Relaxed structures from a DFT study of cleavage through a sheet of interstitial Li in the (111) plane of Si (Fd-3m); 1.95 Li per nm² or 1 per 4 primitive cells of the plane, neutral cell, cut between atomic planes 2.36 Å apart

They can include metastable forms, forms that only their symmetry keeps from distorting, and reference structures, such as a clean host or a free molecule. Many lattices were held, and may come from another functional. Learned potentials proposed many of the starting structures, and made any amorphous part.

A slab (1 Li and 48 Si atoms), relaxed in r2SCAN with the first 16 atoms held:
49
Lattice="7.6933 0 0 3.8467 6.6626 0 0 0 29" pbc="T T F"
Si 0 0 12.532
Si 3.847 0 12.532
Si 1.923 3.331 12.532
Si 5.77 3.331 12.532
Si 1.923 1.11 13.317
Si 5.77 1.11 13.317
Si 3.847 4.442 13.317
Si 7.693 4.442 13.317
Si 1.923 1.11 15.672
Si 5.77 1.11 15.672
Si 3.847 4.442 15.672
Si 7.693 4.442 15.672
Si 3.847 2.221 16.458
Si 7.693 2.221 16.458
Si 5.77 5.552 16.458
Si 9.617 5.552 16.458
Si 3.847 1.144 5.848
Si 7.693 1.144 5.847
Si 1.923 0.019 6.339
Si 5.77 0.019 6.339
Si 5.77 4.503 7.119
Si 9.617 4.504 7.12
Si 3.847 3.113 7.169
Si 7.693 3.113 7.169
Si 5.77 5.482 9.336
Si 9.617 5.481 9.337
Si 3.847 2.282 9.403
Si 7.693 2.282 9.403
Si 3.847 6.652 10.078
Si 7.693 6.652 10.078
Si 1.923 3.316 10.249
Si 5.77 3.317 10.249
Si 3.86 2.245 18.82
Si 7.682 2.245 18.82
Si 5.77 5.565 18.815
Si 9.617 5.572 18.807
Si 3.845 0.025 19.59
Si 7.695 0.025 19.59
Si 9.617 3.342 19.554
Si 5.771 3.353 19.639
Si 9.619 3.417 21.896
Si 5.773 3.405 22.024
Si 3.848 6.523 22.001
Si 7.697 6.523 22.001
Si 1.926 1.115 22.208
Si 5.772 1.104 22.273
Si 3.831 4.369 22.966
Si 7.714 4.37 22.968
Li 9.624 4.389 24.681

A slab (1 Li and 48 Si atoms), relaxed in r2SCAN with the first 16 atoms held:
49
Lattice="7.6933 0 0 3.8467 6.6626 0 0 0 29" pbc="T T F"
Si 3.844 0 12.532
Si 7.691 0 12.532
Si 5.767 3.331 12.532
Si 9.614 3.331 12.532
Si 1.921 1.11 13.317
Si 5.767 1.11 13.317
Si 3.844 4.442 13.317
Si 7.691 4.442 13.317
Si 1.921 1.11 15.672
Si 5.767 1.11 15.672
Si 3.844 4.442 15.672
Si 7.691 4.442 15.672
Si 3.844 2.221 16.458
Si 7.691 2.221 16.458
Si 5.767 5.552 16.458
Si 9.614 5.552 16.458
Si 7.691 1.139 5.849
Si 3.844 1.139 5.85
Si 1.921 0.012 6.336
Si 5.768 0.012 6.336
Si 5.767 4.498 7.118
Si 9.614 4.498 7.118
Si 3.844 3.109 7.169
Si 7.691 3.11 7.168
Si 5.767 5.481 9.334
Si 9.614 5.481 9.334
Si 3.844 2.281 9.404
Si 7.691 2.281 9.402
Si 3.844 6.651 10.077
Si 7.691 6.651 10.078
Si 1.92 3.316 10.249
Si 5.768 3.316 10.249
Si 3.844 2.222 18.818
Si 7.691 2.203 18.817
Si 5.75 5.563 18.816
Si 9.631 5.563 18.816
Si 5.781 3.341 19.568
Si 9.601 3.341 19.568
Si 7.691 6.647 19.568
Si 7.691 0.001 19.668
Si 1.996 3.304 21.95
Si 5.692 3.304 21.95
Si 3.844 0.083 21.953
Si 7.691 4.445 22.14
Si 11.537 6.662 22.062
Si 1.914 1.116 22.802
Si 5.774 1.116 22.802
Si 3.844 4.455 22.845
Li 3.844 2.229 24.321

A slab (1 Li and 48 Si atoms), relaxed in r2SCAN with the first 16 atoms held:
49
Lattice="7.6933 0 0 3.8467 6.6626 0 0 0 29" pbc="T T F"
Si 0 0 12.532
Si 3.847 0 12.532
Si 1.923 3.331 12.532
Si 5.77 3.331 12.532
Si 1.923 1.11 13.317
Si 5.77 1.11 13.317
Si 3.847 4.442 13.317
Si 7.693 4.442 13.317
Si 1.923 1.11 15.672
Si 5.77 1.11 15.672
Si 3.847 4.442 15.672
Si 7.693 4.442 15.672
Si 3.847 2.221 16.458
Si 7.693 2.221 16.458
Si 5.77 5.552 16.458
Si 9.617 5.552 16.458
Si 3.847 1.147 5.841
Si 7.694 1.146 5.844
Si 1.924 0.021 6.339
Si 5.77 0.021 6.341
Si 5.771 4.504 7.118
Si 9.618 4.504 7.119
Si 3.847 3.114 7.167
Si 7.694 3.114 7.168
Si 5.771 5.482 9.337
Si 9.618 5.483 9.337
Si 3.848 2.283 9.402
Si 7.694 2.283 9.402
Si 3.848 6.653 10.077
Si 7.694 6.653 10.077
Si 1.925 3.317 10.249
Si 5.771 3.317 10.249
Si 3.83 2.199 18.82
Si 7.676 2.212 18.809
Si 5.759 5.548 18.816
Si 9.588 5.552 18.819
Si 5.745 3.322 19.59
Si 9.606 3.328 19.556
Si 11.517 6.648 19.592
Si 7.674 6.653 19.641
Si 9.543 3.292 21.899
Si 0.124 0.076 22.003
Si 5.895 3.405 22.001
Si 7.633 6.631 22.025
Si 3.845 4.444 22.213
Si 5.78 1.119 22.278
Si 1.981 1.167 22.971
Si 7.768 4.468 22.97
Li 8.662 2.783 24.678

A slab (1 Li and 48 Si atoms), relaxed in r2SCAN with the first 16 atoms held:
49
Lattice="7.6933 0 0 3.8467 6.6626 0 0 0 29" pbc="T T F"
Si 0 0 12.532
Si 3.847 0 12.532
Si 1.923 3.331 12.532
Si 5.77 3.331 12.532
Si 1.923 1.11 13.317
Si 5.77 1.11 13.317
Si 3.847 4.442 13.317
Si 7.693 4.442 13.317
Si 1.923 1.11 15.672
Si 5.77 1.11 15.672
Si 3.847 4.442 15.672
Si 7.693 4.442 15.672
Si 3.847 2.221 16.458
Si 7.693 2.221 16.458
Si 5.77 5.552 16.458
Si 9.617 5.552 16.458
Si 3.847 1.164 5.839
Si 7.693 1.164 5.839
Si 1.924 0.048 6.337
Si 5.77 0.048 6.337
Si 5.77 4.526 7.123
Si 9.617 4.526 7.123
Si 3.847 3.129 7.166
Si 7.693 3.129 7.166
Si 5.77 5.481 9.342
Si 9.617 5.481 9.342
Si 3.847 2.287 9.399
Si 7.693 2.287 9.399
Si 3.847 6.656 10.076
Si 7.693 6.656 10.075
Si 1.923 3.318 10.251
Si 5.77 3.318 10.251
Si 5.772 5.57 18.74
Si 9.615 5.57 18.74
Si 3.847 2.214 18.914
Si 7.693 2.223 18.918
Si 5.764 3.402 19.634
Si 9.623 3.402 19.634
Si 3.847 6.591 19.596
Si 7.693 6.589 19.613
Si 3.847 5.749 21.838
Si 7.693 5.702 21.836
Si 5.772 4.302 21.853
Si 9.615 4.302 21.853
Si 1.895 2.06 22.588
Si 5.799 2.06 22.588
Si 3.847 1.007 23.158
Si 7.693 0.982 23.323
Li 3.847 3.558 23.833

A slab (1 Li and 48 Si atoms, net moment 1 μB), relaxed in r2SCAN with the first 16 atoms held:
49
Lattice="7.6933 0 0 3.8467 6.6626 0 0 0 29" pbc="T T F"
Si 3.844 0 12.532
Si 7.691 0 12.532
Si 5.767 3.331 12.532
Si 9.614 3.331 12.532
Si 1.921 1.11 13.317
Si 5.767 1.11 13.317
Si 3.844 4.442 13.317
Si 7.691 4.442 13.317
Si 1.921 1.11 15.672
Si 5.767 1.11 15.672
Si 3.844 4.442 15.672
Si 7.691 4.442 15.672
Si 3.844 2.221 16.458
Si 7.691 2.221 16.458
Si 5.767 5.552 16.458
Si 9.614 5.552 16.458
Si 7.691 1.137 5.849
Si 3.844 1.137 5.851
Si 1.92 0.011 6.338
Si 5.768 0.011 6.338
Si 5.767 4.497 7.118
Si 9.614 4.497 7.118
Si 3.844 3.108 7.169
Si 7.691 3.108 7.168
Si 5.767 5.481 9.335
Si 9.614 5.481 9.335
Si 3.844 2.281 9.404
Si 7.691 2.281 9.403
Si 3.844 6.651 10.077
Si 7.691 6.651 10.078
Si 1.92 3.316 10.249
Si 5.768 3.316 10.249
Si 3.844 2.227 18.807
Si 7.691 2.215 18.824
Si 5.76 5.552 18.815
Si 9.621 5.552 18.815
Si 3.844 0.002 19.566
Si 5.768 3.33 19.588
Si 9.613 3.33 19.588
Si 11.537 6.661 19.62
Si 3.844 0.029 21.949
Si 2.008 3.437 21.951
Si 5.68 3.437 21.951
Si 3.844 6.638 22.001
Si 1.913 1.182 22.573
Si 5.775 1.182 22.573
Si 7.691 4.453 22.551
Si 3.844 4.514 23.005
Li 3.844 2.321 24.233

A slab (1 Li and 48 Si atoms, net moment 1 μB), relaxed in r2SCAN with the first 16 atoms held:
49
Lattice="7.6933 0 0 3.8467 6.6626 0 0 0 29" pbc="T T F"
Si 0 0 12.532
Si 3.847 0 12.532
Si 1.923 3.331 12.532
Si 5.77 3.331 12.532
Si 1.923 1.11 13.317
Si 5.77 1.11 13.317
Si 3.847 4.442 13.317
Si 7.693 4.442 13.317
Si 1.923 1.11 15.672
Si 5.77 1.11 15.672
Si 3.847 4.442 15.672
Si 7.693 4.442 15.672
Si 3.847 2.221 16.458
Si 7.693 2.221 16.458
Si 5.77 5.552 16.458
Si 9.617 5.552 16.458
Si 3.846 1.14 5.847
Si 7.693 1.14 5.85
Si 1.923 0.013 6.337
Si 5.769 0.013 6.337
Si 5.77 4.499 7.118
Si 9.616 4.499 7.118
Si 3.846 3.11 7.168
Si 7.693 3.11 7.169
Si 5.77 5.483 9.334
Si 9.616 5.483 9.335
Si 3.846 2.283 9.403
Si 7.693 2.283 9.404
Si 3.847 6.653 10.078
Si 7.693 6.653 10.078
Si 1.923 3.318 10.249
Si 5.769 3.318 10.249
Si 3.846 2.198 18.818
Si 7.697 2.221 18.815
Si 5.778 5.556 18.81
Si 9.598 5.561 18.816
Si 1.94 3.34 19.567
Si 5.759 3.334 19.571
Si 3.844 6.648 19.573
Si 7.684 6.654 19.659
Si 9.523 3.271 21.936
Si 0.079 0.066 21.966
Si 5.87 3.361 21.963
Si 7.634 6.621 22.04
Si 3.824 4.425 22.17
Si 5.759 1.101 22.535
Si 1.95 1.121 22.945
Si 7.722 4.448 22.948
Li 8.27 2.54 24.595

A slab (1 Li and 48 Si atoms, net moment 1 μB), relaxed in r2SCAN with the first 16 atoms held:
49
Lattice="7.6933 0 0 3.8467 6.6626 0 0 0 29" pbc="T T F"
Si 0 0 12.532
Si 3.847 0 12.532
Si 1.923 3.331 12.532
Si 5.77 3.331 12.532
Si 1.923 1.11 13.317
Si 5.77 1.11 13.317
Si 3.847 4.442 13.317
Si 7.693 4.442 13.317
Si 1.923 1.11 15.672
Si 5.77 1.11 15.672
Si 3.847 4.442 15.672
Si 7.693 4.442 15.672
Si 3.847 2.221 16.458
Si 7.693 2.221 16.458
Si 5.77 5.552 16.458
Si 9.617 5.552 16.458
Si 3.847 1.139 5.848
Si 7.694 1.138 5.849
Si 1.924 0.011 6.336
Si 5.77 0.012 6.336
Si 5.77 4.497 7.117
Si 9.617 4.498 7.119
Si 3.847 3.109 7.168
Si 7.694 3.109 7.168
Si 5.77 5.481 9.334
Si 9.617 5.481 9.336
Si 3.847 2.281 9.403
Si 7.694 2.281 9.403
Si 3.847 6.651 10.078
Si 7.693 6.651 10.078
Si 1.924 3.315 10.249
Si 5.77 3.316 10.249
Si 3.863 2.233 18.818
Si 7.675 2.234 18.818
Si 5.77 5.546 18.809
Si 9.616 5.552 18.816
Si 0.009 0.01 19.576
Si 3.836 0.009 19.577
Si 1.922 3.316 19.562
Si 5.768 3.346 19.655
Si 9.613 3.437 21.928
Si 5.766 3.404 22.035
Si 3.821 6.558 21.972
Si 7.714 6.558 21.972
Si 1.921 1.132 22.176
Si 5.767 1.127 22.526
Si 7.696 4.408 22.948
Si 3.837 4.408 22.95
Li 9.611 4.714 24.64

A periodic cell of the crystal with a sheet of the guest (1 Li and 48 Si atoms), relaxed in r2SCAN with its height free:
49
Lattice="7.6933 0 0 3.8467 6.6626 0 0 0 18.869" pbc="T T T"
Li 1.936 3.279 0.365
Si 5.77 1.065 1.149
Si 1.923 1.003 1.19
Si 3.901 4.428 1.19
Si 7.645 4.424 1.189
Si 3.859 2.168 1.966
Si 7.682 2.167 1.966
Si 5.773 5.505 2.032
Si 9.618 5.521 1.966
Si 3.839 2.18 4.321
Si 7.696 2.179 4.321
Si 9.615 5.503 4.321
Si 5.768 5.508 4.371
Si 1.921 3.287 5.105
Si 5.768 3.277 5.108
Si 3.836 6.623 5.107
Si 7.7 6.624 5.108
Si 1.919 3.288 7.46
Si 5.766 3.286 7.463
Si 3.84 6.621 7.462
Si 7.691 6.621 7.463
Si 1.919 1.067 8.242
Si 5.767 1.067 8.244
Si 3.842 4.399 8.242
Si 7.689 4.399 8.242
Si 1.919 1.066 10.599
Si 5.766 1.068 10.595
Si 3.843 4.399 10.599
Si 7.688 4.399 10.599
Si 3.844 2.177 11.378
Si 7.688 2.177 11.378
Si 5.766 5.509 11.384
Si 9.612 5.511 11.378
Si 3.856 2.17 13.733
Si 7.68 2.17 13.734
Si 5.768 5.508 13.739
Si 9.615 5.521 13.734
Si 1.921 3.287 14.464
Si 5.767 3.291 14.527
Si 3.848 6.617 14.528
Si 7.687 6.617 14.527
Si 1.922 3.287 16.802
Si 5.769 3.275 16.884
Si 3.836 6.624 16.884
Si 7.702 6.623 16.884
Si 1.923 1.051 17.665
Si 5.769 1.066 17.673
Si 3.859 4.404 17.665
Si 7.68 4.404 17.665
